Relaxed structures from a DFT study of Pb on Si's site at the I3 (T2) stacking fault on (0001) in Si (P63/mmc)

They can include metastable forms, forms that only their symmetry keeps from distorting, and reference structures, such as a clean host or a free molecule. Many lattices were held, and may come from another functional. Learned potentials proposed many of the starting structures, and made any amorphous part.

A periodic cell with the fault and a point defect at one site (1 Pb and 239 Si atoms), relaxed in r2SCAN:
240
Lattice="11.487 -6.632 0 0 13.264 0 0 0 31.6319" pbc="T T T"
Si 5.744 -3.315 0.023
Si 9.574 -3.316 0.023
Si 0.001 0.001 0.023
Si 3.83 0.001 0.024
Si 7.658 0.001 0.024
Si 1.915 3.316 0.023
Si 5.744 3.316 0.023
Si 9.574 3.318 0.023
Si 0.002 6.632 0.023
Si 3.83 6.632 0.023
Si 7.66 6.633 0.023
Si 1.916 9.95 0.023
Si 5.744 -3.314 2.39
Si 9.575 -3.315 2.389
Si 0.002 0.002 2.391
Si 3.829 0.002 2.391
Si 7.658 0.001 2.39
Si 1.916 3.317 2.39
Si 5.743 3.316 2.39
Si 9.574 3.318 2.39
Si 0.001 6.633 2.39
Si 3.829 6.633 2.389
Si 7.66 6.633 2.389
Si 1.915 9.951 2.39
Si 7.66 -4.42 3.185
Si 1.916 -1.104 3.19
Si 5.744 -1.104 3.189
Si 9.573 -1.105 3.186
Si 0.002 2.212 3.189
Si 3.83 2.212 3.19
Si 7.659 2.213 3.186
Si 1.916 5.527 3.189
Si 5.745 5.528 3.185
Si 9.574 5.529 3.189
Si 0.002 8.844 3.186
Si 3.829 8.844 3.185
Si 7.66 -4.42 5.551
Si 1.916 -1.104 5.558
Si 5.744 -1.104 5.557
Si 9.573 -1.105 5.552
Si 0.001 2.212 5.557
Si 3.829 2.211 5.558
Si 7.658 2.212 5.552
Si 1.915 5.528 5.556
Si 5.744 5.526 5.551
Si 9.574 5.528 5.556
Si 0.002 8.845 5.552
Si 3.829 8.845 5.552
Si 5.745 -3.318 6.348
Si 7.661 0.002 6.348
Si 11.486 0.003 6.348
Si 9.573 3.315 6.348
Si 3.832 6.635 6.348
Si 7.656 6.634 6.348
Si 9.573 -3.315 6.354
Si 0.001 0.002 6.357
Si 3.829 0.001 6.358
Si 1.915 3.317 6.357
Si 5.744 3.317 6.354
Si 1.915 9.949 6.354
Si 9.574 -3.315 8.722
Si 3.832 -0.001 8.726
Si 7.664 0.001 8.713
Si 11.483 0.006 8.713
Si 1.915 3.319 8.725
Si 5.743 3.316 8.722
Si 9.57 3.311 8.713
Si 3.833 6.638 8.713
Si 7.652 6.633 8.713
Si 11.485 6.632 8.725
Si 1.915 9.949 8.722
Si 5.747 9.942 8.713
Si 7.661 -4.423 9.519
Si 1.915 -1.105 9.525
Si 5.756 -1.112 9.5
Si 9.576 -1.104 9.519
Si 0 2.212 9.524
Si 3.83 2.212 9.524
Si 7.657 2.209 9.519
Si 1.915 5.541 9.499
Si 5.741 5.527 9.518
Si 9.562 5.521 9.499
Si -0.001 8.846 9.519
Si 3.831 8.846 9.519
Si 11.484 -4.42 11.897
Si 5.764 -1.117 11.86
Si 9.576 -1.103 11.89
Si 3.832 2.212 11.897
Si 7.658 2.207 11.89
Si 11.484 2.213 11.89
Si 5.74 5.528 11.889
Si 9.552 5.515 11.86
Si 1.914 5.55 11.86
Si 3.833 8.845 11.89
Si 7.659 8.839 11.889
Si 1.915 12.154 11.897
Si 3.857 -0.017 12.649
Si 1.914 3.348 12.649
Si 11.458 6.615 12.649
Si 5.748 -3.318 12.685
Si 9.569 -3.314 12.687
Si 7.662 -0.003 12.686
Si 5.746 3.318 12.687
Si 9.568 3.314 12.685
Si 0.001 6.637 12.685
Si 3.828 6.636 12.685
Si 7.654 6.629 12.685
Si 1.915 9.944 12.687
Si 9.579 -3.32 15.039
Si 4.005 -0.102 14.972
Si 7.692 -0.01 15.039
Si 11.48 0.034 15.039
Si 5.737 3.312 15.039
Si 9.546 3.292 15.039
Si 1.914 3.519 14.972
Si 11.311 6.53 14.972
Si 7.625 6.621 15.039
Si 3.837 6.666 15.039
Si 5.77 9.924 15.039
Si 1.914 9.955 15.039
Si 7.667 -2.215 15.837
Si 11.466 -2.162 15.836
Si 5.797 1.098 15.836
Si 9.573 1.105 15.841
Si 7.649 4.416 15.837
Si 11.454 4.377 15.836
Si 3.85 4.47 15.836
Si 1.915 7.746 15.837
Si 5.744 7.737 15.84
Si 9.519 7.73 15.835
Si 3.861 11.01 15.836
Pb 1.915 1.105 15.852
Si 3.83 -2.211 18.211
Si 7.659 -2.212 18.21
Si 5.744 1.102 18.212
Si 9.573 1.104 18.214
Si 0.002 4.421 18.211
Si 3.827 4.422 18.211
Si 7.657 4.42 18.21
Si 11.485 4.421 18.211
Si 1.915 7.737 18.21
Si 5.744 7.737 18.213
Si 9.573 7.735 18.211
Si 1.914 1.105 18.438
Si 5.744 -3.316 19.008
Si 9.573 -3.317 19.005
Si 7.658 -0.002 19.009
Si 5.743 3.315 19.005
Si 9.571 3.315 19.009
Si 0.002 6.631 19.009
Si 3.829 6.632 19.009
Si 7.659 6.63 19.008
Si 1.914 9.947 19.005
Si 3.855 -0.016 19.054
Si 1.915 3.345 19.055
Si 11.461 6.616 19.054
Si 5.746 -3.317 21.361
Si 9.573 -3.317 21.358
Si 3.849 -0.013 21.393
Si 7.659 -0.003 21.362
Si 1.915 3.339 21.393
Si 5.743 3.315 21.359
Si 9.57 3.315 21.362
Si 0.001 6.632 21.362
Si 3.828 6.633 21.361
Si 7.657 6.629 21.361
Si 11.466 6.619 21.393
Si 1.914 9.947 21.358
Si 11.486 -4.422 22.159
Si 5.758 -1.115 22.178
Si 9.575 -1.106 22.154
Si 3.831 2.21 22.159
Si 7.657 2.208 22.154
Si 11.486 2.211 22.154
Si 1.915 5.543 22.178
Si 5.742 5.526 22.153
Si 9.558 5.517 22.177
Si 3.831 8.843 22.154
Si 7.659 8.84 22.154
Si 1.914 12.155 22.159
Si 7.659 -4.422 24.525
Si 11.486 -4.421 24.528
Si 5.751 -1.109 24.541
Si 9.574 -1.106 24.525
Si 3.832 2.211 24.528
Si 7.658 2.21 24.525
Si 1.915 5.534 24.54
Si 5.744 5.526 24.525
Si 9.566 5.522 24.54
Si 0 8.843 24.525
Si 3.83 8.843 24.525
Si 1.915 12.156 24.528
Si 9.572 -3.316 25.325
Si 3.83 -0.001 25.325
Si 7.662 0.001 25.329
Si 11.485 0.002 25.329
Si 1.915 3.317 25.324
Si 5.745 3.316 25.325
Si 9.572 3.311 25.329
Si 3.833 6.634 25.328
Si 7.655 6.633 25.328
Si 1.915 9.946 25.325
Si 5.745 9.944 25.329
Si -0.001 13.263 25.324
Si 5.744 -3.317 27.695
Si 9.572 -3.315 27.693
Si 0.001 0 27.691
Si 3.829 0 27.692
Si 7.66 0.001 27.695
Si 1.915 3.316 27.691
Si 5.745 3.317 27.692
Si 9.574 3.314 27.695
Si -0.001 6.633 27.695
Si 3.832 6.633 27.694
Si 7.658 6.634 27.694
Si 1.915 9.947 27.693
Si 7.659 -4.421 28.492
Si 1.915 -1.106 28.489
Si 5.744 -1.105 28.489
Si 9.573 -1.105 28.493
Si 0.001 2.211 28.489
Si 3.831 2.211 28.489
Si 7.659 2.212 28.493
Si 1.916 5.527 28.488
Si 5.745 5.527 28.492
Si 9.574 5.527 28.488
Si 0.001 8.843 28.493
Si 3.83 8.842 28.492
Si 7.659 -4.42 30.859
Si 1.916 -1.104 30.857
Si 5.744 -1.104 30.857
Si 9.573 -1.105 30.859
Si 0.001 2.212 30.856
Si 3.83 2.212 30.857
Si 7.659 2.212 30.859
Si 1.916 5.527 30.856
Si 5.745 5.527 30.858
Si 9.574 5.528 30.856
Si 0.002 8.844 30.859
Si 3.83 8.844 30.859

A periodic cell with the fault and a point defect at one site (1 Pb and 239 Si atoms), relaxed in r2SCAN:
240
Lattice="11.487 -6.632 0 0 13.264 0 0 0 31.6319" pbc="T T T"
Si 5.744 -3.316 0.02
Si 9.573 -3.316 0.022
Si 0 0 0.022
Si 3.829 -0.001 0.022
Si 7.658 0 0.02
Si 1.914 3.316 0.022
Si 5.744 3.316 0.02
Si 9.572 3.316 0.022
Si 0 6.632 0.02
Si 3.829 6.632 0.02
Si 7.659 6.632 0.022
Si 1.915 9.948 0.022
Si 5.743 -3.316 2.386
Si 9.573 -3.316 2.389
Si 0 0 2.389
Si 3.829 -0.001 2.389
Si 7.658 0 2.387
Si 1.914 3.316 2.389
Si 5.744 3.316 2.386
Si 9.572 3.316 2.389
Si 0 6.631 2.386
Si 3.829 6.632 2.387
Si 7.658 6.631 2.389
Si 1.915 9.948 2.389
Si 7.657 -4.421 3.183
Si 1.915 -1.105 3.187
Si 5.745 -1.106 3.185
Si 9.573 -1.104 3.185
Si 0 2.21 3.187
Si 3.831 2.211 3.183
Si 7.657 2.21 3.185
Si 1.915 5.528 3.185
Si 5.743 5.526 3.185
Si 9.573 5.527 3.187
Si 0 8.841 3.183
Si 3.831 8.842 3.185
Si 7.655 -4.419 5.548
Si 3.833 2.213 5.548
Si 0 8.839 5.549
Si 1.915 -1.106 5.555
Si 5.746 -1.106 5.552
Si 9.572 -1.103 5.552
Si 0 2.211 5.555
Si 7.656 2.209 5.552
Si 1.915 5.529 5.552
Si 5.741 5.526 5.552
Si 9.572 5.526 5.555
Si 3.831 8.841 5.552
Si 9.568 -3.314 6.344
Si 3.833 0.002 6.344
Si 1.919 3.318 6.344
Si 9.573 3.311 6.344
Si 7.654 6.634 6.344
Si 1.915 9.943 6.344
Si 5.742 -3.316 6.353
Si 0 0 6.354
Si 7.658 0 6.354
Si 5.745 3.316 6.354
Si 0 6.63 6.353
Si 3.829 6.632 6.354
Si 5.744 -3.316 8.722
Si 9.565 -3.309 8.708
Si 0 0 8.723
Si 3.839 0.003 8.708
Si 7.658 0 8.723
Si 1.923 3.323 8.708
Si 5.744 3.316 8.723
Si 9.571 3.306 8.708
Si 0 6.632 8.722
Si 3.829 6.632 8.724
Si 7.648 6.635 8.708
Si 1.917 9.938 8.708
Si 7.659 -4.422 9.519
Si 1.932 -1.115 9.487
Si 5.745 -1.106 9.521
Si 9.573 -1.104 9.521
Si 0.001 2.231 9.487
Si 3.829 2.21 9.519
Si 7.657 2.21 9.521
Si 1.915 5.528 9.521
Si 5.743 5.527 9.521
Si 9.555 5.517 9.487
Si 0 8.843 9.519
Si 3.83 8.842 9.521
Si 1.942 -1.121 11.847
Si 0 2.242 11.847
Si 9.546 5.511 11.847
Si 7.653 -4.418 11.891
Si 5.742 -1.103 11.893
Si 9.572 -1.108 11.893
Si 3.834 2.214 11.891
Si 7.661 2.212 11.893
Si 1.916 5.524 11.893
Si 5.746 5.529 11.893
Si 0 8.837 11.891
Si 3.826 8.844 11.893
Si 0 0 12.468
Si 5.739 -3.313 12.692
Si 9.568 -3.319 12.69
Si 3.829 0.006 12.69
Si 7.658 0 12.687
Si 1.919 3.313 12.69
Si 5.749 3.319 12.692
Si 9.578 3.314 12.69
Si 0 6.626 12.692
Si 3.829 6.632 12.688
Si 7.659 6.638 12.69
Si 1.909 9.946 12.69
Si 5.737 -3.312 15.046
Si 9.545 -3.274 15.046
Pb 0 0 15.035
Si 3.88 0.004 15.046
Si 7.658 0 15.038
Si 5.751 3.321 15.046
Si 9.551 3.271 15.046
Si 1.944 3.358 15.046
Si 0 6.625 15.046
Si 3.83 6.632 15.038
Si 7.608 6.636 15.046
Si 1.937 9.903 15.046
Si 3.824 -2.207 15.847
Si 7.636 -2.186 15.84
Si 5.776 1.113 15.84
Si 9.562 1.074 15.84
Si 0.001 4.416 15.847
Si 3.852 4.446 15.84
Si 7.664 4.425 15.847
Si 1.925 7.706 15.84
Si 5.711 7.745 15.841
Si 9.395 -5.424 15.918
Si 2.092 1.208 15.918
Si 0 10.848 15.917
Si 3.826 -2.209 18.221
Si 7.654 -2.206 18.215
Si 5.75 1.107 18.215
Si 9.571 1.1 18.215
Si 0 4.418 18.221
Si 3.833 4.426 18.215
Si 7.661 4.423 18.221
Si 1.916 7.732 18.215
Si 5.738 7.739 18.215
Si 9.545 -5.511 18.26
Si 1.942 1.121 18.26
Si 0 11.022 18.26
Si 5.742 -3.314 19.011
Si 9.568 -3.301 19.03
Si 0.001 0 18.986
Si 3.845 -0.002 19.03
Si 7.658 0 19.015
Si 1.92 3.331 19.03
Si 5.746 3.318 19.011
Si 9.563 3.304 19.03
Si 0 6.63 19.011
Si 3.829 6.632 19.016
Si 7.643 6.63 19.03
Si 1.925 9.936 19.03
Si 0 0 21.345
Si 5.744 -3.316 21.363
Si 9.571 -3.307 21.375
Si 3.838 -0.003 21.375
Si 7.658 0 21.366
Si 1.916 3.325 21.375
Si 5.743 3.316 21.363
Si 9.565 3.31 21.375
Si 0 6.633 21.363
Si 3.829 6.632 21.367
Si 7.649 6.629 21.375
Si 1.922 9.942 21.375
Si 7.658 -4.421 22.159
Si 1.914 -1.105 22.151
Si 5.749 -1.109 22.165
Si 9.574 -1.099 22.165
Si 0 2.21 22.151
Si 3.83 2.211 22.159
Si 7.652 2.208 22.165
Si 1.914 5.533 22.165
Si 5.738 5.523 22.165
Si 9.573 5.527 22.152
Si 0 8.842 22.159
Si 3.835 8.84 22.165
Si 7.658 -4.421 24.528
Si 1.914 -1.104 24.522
Si 5.746 -1.107 24.532
Si 9.573 -1.102 24.532
Si 0 2.209 24.522
Si 3.83 2.211 24.528
Si 7.656 2.21 24.532
Si 1.914 5.53 24.532
Si 5.742 5.525 24.532
Si 9.574 5.528 24.522
Si 0 8.842 24.528
Si 3.832 8.842 24.532
Si 5.745 -3.317 25.329
Si 9.574 -3.316 25.322
Si 0 0 25.323
Si 3.829 -0.001 25.322
Si 7.658 0 25.329
Si 1.914 3.316 25.322
Si 5.742 3.315 25.329
Si 9.572 3.317 25.322
Si 0 6.634 25.329
Si 3.829 6.632 25.33
Si 7.659 6.631 25.323
Si 1.915 9.949 25.322
Si 5.745 -3.317 27.694
Si 9.573 -3.316 27.69
Si 0 0 27.69
Si 3.829 0 27.69
Si 7.658 0 27.694
Si 1.914 3.316 27.69
Si 5.743 3.315 27.694
Si 9.573 3.317 27.69
Si 0 6.633 27.694
Si 3.829 6.632 27.695
Si 7.659 6.631 27.69
Si 1.915 9.949 27.69
Si 7.66 -4.422 28.489
Si 1.915 -1.105 28.488
Si 5.743 -1.105 28.489
Si 9.573 -1.106 28.489
Si 0 2.21 28.488
Si 3.828 2.21 28.489
Si 7.659 2.211 28.489
Si 1.915 5.526 28.489
Si 5.745 5.527 28.489
Si 9.573 5.527 28.488
Si 0 8.845 28.489
Si 3.829 8.843 28.489
Si 7.659 -4.422 30.856
Si 1.915 -1.105 30.855
Si 5.743 -1.105 30.856
Si 9.573 -1.106 30.856
Si 0 2.21 30.855
Si 3.829 2.21 30.856
Si 7.659 2.211 30.856
Si 1.915 5.526 30.856
Si 5.744 5.527 30.856
Si 9.573 5.527 30.856
Si 0 8.844 30.856
Si 3.829 8.843 30.856

A periodic cell with the fault and a point defect at one site (1 Pb and 239 Si atoms), relaxed in r2SCAN:
240
Lattice="11.487 -6.632 0 0 13.264 0 0 0 31.6319" pbc="T T T"
Si 5.743 -3.316 0.017
Si 9.573 -3.317 0.021
Si 0 0 0.021
Si 3.828 -0.001 0.021
Si 7.658 0 0.018
Si 1.913 3.315 0.021
Si 5.743 3.316 0.017
Si 9.572 3.317 0.021
Si 0 6.632 0.017
Si 3.829 6.632 0.018
Si 7.658 6.631 0.021
Si 1.914 9.948 0.021
Si 5.743 -3.316 2.382
Si 9.573 -3.317 2.388
Si -0.001 0 2.388
Si 3.828 -0.001 2.389
Si 7.658 0 2.384
Si 1.913 3.315 2.389
Si 5.744 3.316 2.383
Si 9.572 3.317 2.388
Si 0 6.631 2.382
Si 3.829 6.632 2.384
Si 7.658 6.631 2.388
Si 1.914 9.949 2.388
Si 7.656 -4.42 3.18
Si 1.913 -1.105 3.189
Si 5.745 -1.107 3.182
Si 9.573 -1.104 3.182
Si 0 2.209 3.189
Si 3.831 2.211 3.181
Si 7.656 2.21 3.182
Si 1.914 5.528 3.182
Si 5.742 5.525 3.182
Si 9.573 5.527 3.189
Si 0 8.84 3.18
Si 3.83 8.842 3.182
Si 7.654 -4.419 5.546
Si 5.747 -1.107 5.548
Si 9.573 -1.101 5.548
Si 3.833 2.213 5.546
Si 7.655 2.208 5.548
Si 1.915 5.53 5.548
Si 5.74 5.524 5.548
Si 0 8.838 5.546
Si 3.832 8.84 5.548
Si 1.914 -1.105 5.559
Si 0 2.21 5.559
Si 9.573 5.527 5.559
Si 9.566 -3.312 6.34
Si 3.836 0.002 6.34
Si 7.658 0 6.35
Si 1.92 3.32 6.34
Si 9.571 3.308 6.34
Si 3.829 6.632 6.35
Si 7.65 6.635 6.34
Si 1.915 9.94 6.34
Si 5.742 -3.316 6.353
Si -0.001 0 6.369
Si 5.744 3.316 6.353
Si 0 6.63 6.353
Si 5.745 -3.317 8.723
Si 9.562 -3.304 8.703
Si 0 0 8.746
Si 3.844 0.003 8.703
Si 7.658 0 8.718
Si 1.924 3.327 8.703
Si 5.742 3.315 8.722
Si 9.567 3.301 8.703
Si 0 6.634 8.722
Si 3.829 6.632 8.718
Si 7.642 6.635 8.703
Si 1.919 9.933 8.703
Si 7.661 -4.423 9.517
Si 1.941 -1.121 9.479
Si 5.749 -1.107 9.523
Si 9.571 -1.1 9.522
Si 0 2.242 9.479
Si 3.826 2.209 9.517
Si 7.654 2.206 9.522
Si 1.916 5.532 9.523
Si 5.738 5.525 9.523
Si 9.545 5.511 9.479
Si 0 8.846 9.517
Si 3.833 8.838 9.522
Si 2.092 -1.208 11.819
Si 0 2.415 11.819
Si 9.395 5.424 11.819
Si 7.663 -4.425 11.889
Si 5.776 -1.113 11.896
Si 9.563 -1.074 11.896
Si 3.824 2.207 11.889
Si 7.635 2.186 11.896
Si 5.711 5.519 11.896
Si 1.925 5.559 11.896
Si 0 8.848 11.889
Si 3.851 8.819 11.895
Si 5.75 -3.32 12.691
Si 9.55 -3.271 12.691
Pb 0 0 12.702
Si 3.879 -0.004 12.691
Si 7.658 0 12.698
Si 5.736 3.312 12.691
Si 9.544 3.274 12.691
Si 1.936 3.362 12.691
Si 0 6.639 12.691
Si 3.829 6.632 12.698
Si 7.607 6.628 12.691
Si 1.942 9.906 12.691
Si 5.749 -3.319 15.045
Si 9.578 -3.314 15.047
Si 3.829 -0.005 15.047
Si 7.658 0 15.049
Si 1.91 3.318 15.047
Si 5.739 3.313 15.045
Si 9.569 3.32 15.047
Si 0 6.638 15.045
Si 3.829 6.632 15.049
Si 7.659 6.627 15.047
Si 1.919 9.951 15.047
Si 0 0 15.268
Si 3.834 -2.214 15.845
Si 7.661 -2.211 15.843
Si 5.742 1.103 15.843
Si 9.572 1.109 15.843
Si 0 4.427 15.845
Si 3.826 4.421 15.843
Si 7.653 4.418 15.845
Si 1.916 7.74 15.843
Si 5.746 7.735 15.843
Si 9.545 -5.511 15.89
Si 1.942 1.121 15.89
Si 0 11.022 15.89
Si 3.828 -2.21 18.219
Si 7.657 -2.21 18.217
Si 5.745 1.105 18.217
Si 9.572 1.104 18.217
Si 0 4.421 18.218
Si 3.83 4.422 18.217
Si 7.658 4.421 18.218
Si 1.915 7.736 18.217
Si 5.742 7.738 18.216
Si 9.555 -5.517 18.252
Si 1.932 1.115 18.251
Si 0 11.033 18.252
Si 5.744 -3.316 19.01
Si 9.571 -3.306 19.025
Si 0 0 19.01
Si 3.839 -0.003 19.025
Si 7.659 0 19.01
Si 1.917 3.326 19.025
Si 5.744 3.316 19.011
Si 9.565 3.309 19.025
Si 0 6.632 19.01
Si 3.829 6.632 19.01
Si 7.648 6.628 19.025
Si 1.923 9.941 19.025
Si 5.744 -3.317 21.362
Si 9.572 -3.31 21.371
Si 0 0 21.361
Si 3.834 -0.003 21.371
Si 7.658 0 21.362
Si 1.914 3.322 21.371
Si 5.742 3.315 21.362
Si 9.567 3.313 21.371
Si 0 6.633 21.362
Si 3.829 6.632 21.362
Si 7.653 6.629 21.371
Si 1.92 9.945 21.371
Si 7.658 -4.422 22.156
Si 1.915 -1.106 22.157
Si 5.747 -1.108 22.161
Si 9.573 -1.101 22.16
Si 0 2.211 22.157
Si 3.829 2.211 22.157
Si 7.654 2.208 22.161
Si 1.914 5.531 22.161
Si 5.739 5.524 22.161
Si 9.572 5.526 22.157
Si 0 8.843 22.157
Si 3.833 8.841 22.161
Si 7.658 -4.421 24.525
Si 1.914 -1.105 24.526
Si 5.745 -1.107 24.529
Si 9.573 -1.103 24.528
Si 0 2.21 24.526
Si 3.829 2.211 24.526
Si 7.656 2.21 24.528
Si 1.914 5.529 24.529
Si 5.742 5.525 24.529
Si 9.573 5.527 24.525
Si 0 8.842 24.526
Si 3.831 8.842 24.529
Si 5.744 -3.317 25.326
Si 9.572 -3.316 25.322
Si 0 0 25.323
Si 3.829 0 25.322
Si 7.658 0 25.326
Si 1.914 3.316 25.322
Si 5.742 3.315 25.326
Si 9.572 3.316 25.322
Si 0 6.633 25.326
Si 3.829 6.632 25.326
Si 7.658 6.632 25.322
Si 1.915 9.948 25.322
Si 5.744 -3.317 27.692
Si 9.573 -3.316 27.689
Si 0 0 27.69
Si 3.828 0 27.689
Si 7.658 0 27.692
Si 1.914 3.316 27.689
Si 5.743 3.315 27.692
Si 9.572 3.316 27.689
Si 0 6.632 27.692
Si 3.829 6.632 27.692
Si 7.658 6.632 27.689
Si 1.914 9.948 27.689
Si 7.659 -4.422 28.488
Si 1.914 -1.105 28.487
Si 5.743 -1.105 28.487
Si 9.573 -1.106 28.487
Si 0 2.21 28.487
Si 3.828 2.21 28.488
Si 7.659 2.211 28.487
Si 1.914 5.526 28.488
Si 5.744 5.527 28.487
Si 9.573 5.527 28.487
Si 0 8.844 28.488
Si 3.828 8.843 28.487
Si 7.659 -4.422 30.855
Si 1.914 -1.105 30.854
Si 5.743 -1.105 30.854
Si 9.572 -1.106 30.854
Si 0 2.21 30.855
Si 3.828 2.21 30.855
Si 7.658 2.211 30.854
Si 1.914 5.526 30.854
Si 5.744 5.527 30.854
Si 9.573 5.527 30.854
Si 0 8.844 30.855
Si 3.828 8.843 30.854

A periodic cell with the fault and a point defect at one site (1 Pb and 239 Si atoms), relaxed in r2SCAN:
240
Lattice="11.487 -6.632 0 0 13.264 0 0 0 31.6319" pbc="T T T"
Si 9.572 -3.316 0.017
Si 3.829 -0.001 0.019
Si 7.659 -0.001 0.015
Si 1.915 3.315 0.019
Si 5.744 3.315 0.019
Si 9.574 3.316 0.017
Si -0.001 6.632 0.017
Si 3.829 6.633 0.015
Si 7.659 6.632 0.017
Si 1.915 9.946 0.017
Si 5.744 9.946 0.017
Si -0.001 13.263 0.015
Si 9.57 -3.315 2.384
Si 3.829 -0.001 2.387
Si 7.661 -0.002 2.381
Si 11.485 0.001 2.384
Si 1.914 3.316 2.387
Si 5.745 3.316 2.387
Si 9.575 3.317 2.384
Si 3.829 6.635 2.381
Si 7.66 6.633 2.384
Si 11.484 6.63 2.381
Si 1.915 9.945 2.384
Si 5.744 9.945 2.384
Si 7.659 -4.422 3.186
Si 11.483 -4.424 3.176
Si 5.748 -1.108 3.176
Si 9.573 -1.106 3.186
Si 3.83 2.21 3.185
Si 7.663 2.208 3.176
Si 1.915 5.531 3.176
Si 5.744 5.531 3.176
Si 9.573 5.526 3.186
Si 0.001 8.842 3.186
Si 3.829 8.843 3.186
Si 1.911 12.156 3.176
Si 11.478 -4.425 5.541
Si 5.751 -1.113 5.541
Si 7.669 2.208 5.541
Si 1.912 5.536 5.541
Si 5.747 5.536 5.541
Si 1.908 12.151 5.541
Si 7.659 -4.422 5.555
Si 9.571 -1.105 5.556
Si 3.83 2.21 5.554
Si 9.575 5.527 5.556
Si 0.001 8.842 5.555
Si 3.83 8.84 5.556
Si 3.829 -0.02 6.32
Si 1.898 3.325 6.32
Si 5.761 3.325 6.32
Si 9.571 -3.316 6.354
Si 0.003 0.001 6.354
Si 7.656 0.001 6.354
Si 11.485 0.001 6.354
Si 9.575 3.317 6.354
Si 3.829 6.629 6.354
Si 7.66 6.633 6.354
Si 1.915 9.945 6.354
Si 5.744 9.945 6.354
Si 5.744 -3.317 8.724
Si 9.572 -3.317 8.724
Si 0.001 0 8.726
Si 3.829 -0.029 8.678
Si 7.658 0 8.726
Si 1.89 3.33 8.678
Si 5.769 3.33 8.678
Si 9.573 3.315 8.724
Si 0 6.632 8.724
Si 3.829 6.631 8.726
Si 7.658 6.632 8.724
Si 1.914 9.947 8.724
Si 3.829 2.21 9.309
Si 7.659 -4.422 9.526
Si 1.917 -1.106 9.524
Si 5.742 -1.107 9.524
Si 9.573 -1.106 9.525
Si 0.001 2.212 9.524
Si 7.658 2.212 9.524
Si 1.913 5.525 9.524
Si 5.746 5.525 9.524
Si 9.573 5.526 9.525
Si 0.001 8.842 9.526
Si 3.829 8.842 9.525
Si 7.658 -4.422 11.897
Si 11.434 -4.416 11.898
Si 5.765 -1.155 11.898
Si 9.565 -1.102 11.897
Pb 3.829 2.21 11.891
Si 7.711 2.216 11.898
Si 9.581 5.531 11.897
Si 1.883 5.569 11.898
Si 5.775 5.569 11.898
Si 0 8.842 11.897
Si 3.829 8.833 11.897
Si 1.893 12.109 11.898
Si 9.539 -3.306 12.697
Si 0.006 0.003 12.697
Si 7.652 0.003 12.697
Si 11.462 0.022 12.697
Si 9.605 3.326 12.697
Si 3.829 6.625 12.697
Si 7.683 6.654 12.697
Si 1.907 9.914 12.697
Si 5.75 9.914 12.697
Si 3.829 -0.205 12.765
Si 1.737 3.418 12.765
Si 5.921 3.418 12.765
Si 7.662 -0.002 15.049
Si 3.829 6.635 15.049
Si 11.485 6.63 15.049
Si 9.569 -3.313 15.051
Si 3.829 -0.034 15.088
Si 11.483 0.001 15.051
Si 1.886 3.333 15.088
Si 5.773 3.333 15.088
Si 9.576 3.319 15.051
Si 7.663 6.633 15.051
Si 1.916 9.943 15.051
Si 5.743 9.943 15.051
Si 9.573 -5.523 15.845
Si 7.655 -2.213 15.845
Si 1.911 1.103 15.839
Si 5.747 1.103 15.839
Si 9.572 1.109 15.845
Si 3.829 4.425 15.839
Si 1.911 7.735 15.845
Si 5.747 7.735 15.845
Si 0.004 11.051 15.845
Si 11.466 -2.199 15.877
Si 7.679 4.433 15.877
Si 3.829 11.029 15.877
Si 9.575 -5.525 18.218
Si 7.655 -2.211 18.218
Si 11.475 -2.204 18.239
Si 1.914 1.105 18.213
Si 5.744 1.105 18.213
Si 9.571 1.107 18.218
Si 3.829 4.422 18.213
Si 7.67 4.428 18.24
Si 1.913 7.734 18.218
Si 5.745 7.734 18.218
Si 3.829 11.039 18.24
Si 0.003 11.053 18.218
Si 9.566 -3.317 19.019
Si 0.001 0 19.01
Si 3.83 -0.003 19.007
Si 7.658 0 19.01
Si 11.484 0.006 19.02
Si 1.913 3.317 19.008
Si 5.746 3.317 19.007
Si 9.58 3.315 19.019
Si 3.829 6.631 19.01
Si 7.662 6.638 19.019
Si 1.911 9.942 19.019
Si 5.748 9.942 19.019
Si 9.569 -3.318 21.367
Si 0.001 0 21.36
Si 3.829 0 21.358
Si 7.658 0 21.36
Si 1.915 3.315 21.358
Si 5.743 3.315 21.358
Si 9.576 3.314 21.367
Si -0.001 6.635 21.367
Si 3.829 6.631 21.36
Si 7.659 6.635 21.367
Si 1.912 9.945 21.367
Si 5.746 9.945 21.367
Si 7.658 -4.422 22.164
Si 1.915 -1.105 22.153
Si 5.743 -1.106 22.153
Si 9.572 -1.105 22.155
Si 0.001 2.211 22.153
Si 3.829 2.21 22.152
Si 7.658 2.21 22.153
Si 1.915 5.526 22.153
Si 5.744 5.526 22.153
Si 9.574 5.527 22.155
Si 0 8.842 22.164
Si 3.829 8.841 22.155
Si 7.658 -4.422 24.53
Si 1.915 -1.105 24.522
Si 5.744 -1.105 24.522
Si 9.572 -1.105 24.524
Si 0.001 2.21 24.522
Si 3.829 2.21 24.522
Si 7.658 2.21 24.522
Si 1.915 5.526 24.522
Si 5.744 5.526 24.522
Si 9.574 5.527 24.524
Si 0 8.842 24.53
Si 3.829 8.841 24.524
Si 5.743 -3.316 25.321
Si 9.574 -3.316 25.321
Si 0.001 0 25.32
Si 3.829 0 25.32
Si 7.657 0 25.32
Si 1.915 3.315 25.32
Si 5.743 3.315 25.32
Si 9.572 3.316 25.321
Si 0.001 6.63 25.321
Si 3.829 6.631 25.32
Si 7.658 6.63 25.321
Si 1.916 9.948 25.321
Si 5.743 -3.316 27.687
Si 9.573 -3.317 27.687
Si 0.001 0 27.687
Si 3.829 0 27.687
Si 7.658 0 27.687
Si 1.915 3.315 27.687
Si 5.744 3.315 27.687
Si 9.572 3.315 27.687
Si 0.001 6.631 27.687
Si 3.829 6.631 27.687
Si 7.658 6.631 27.687
Si 1.915 9.948 27.687
Si 7.658 -4.422 28.483
Si 1.915 -1.106 28.485
Si 5.744 -1.106 28.485
Si 9.573 -1.106 28.484
Si 0.001 2.21 28.485
Si 3.829 2.21 28.485
Si 7.658 2.21 28.485
Si 1.915 5.526 28.485
Si 5.744 5.526 28.485
Si 9.573 5.526 28.484
Si 0 8.842 28.483
Si 3.83 8.842 28.484
Si 9.573 -1.106 30.85
Si 9.573 5.526 30.85
Si 3.829 8.843 30.85
Si 7.658 -4.422 30.85
Si 1.915 -1.106 30.853
Si 5.744 -1.106 30.853
Si 0 2.211 30.853
Si 3.83 2.21 30.853
Si 7.659 2.211 30.853
Si 1.914 5.526 30.853
Si 5.744 5.526 30.853
Si 0.001 8.842 30.85
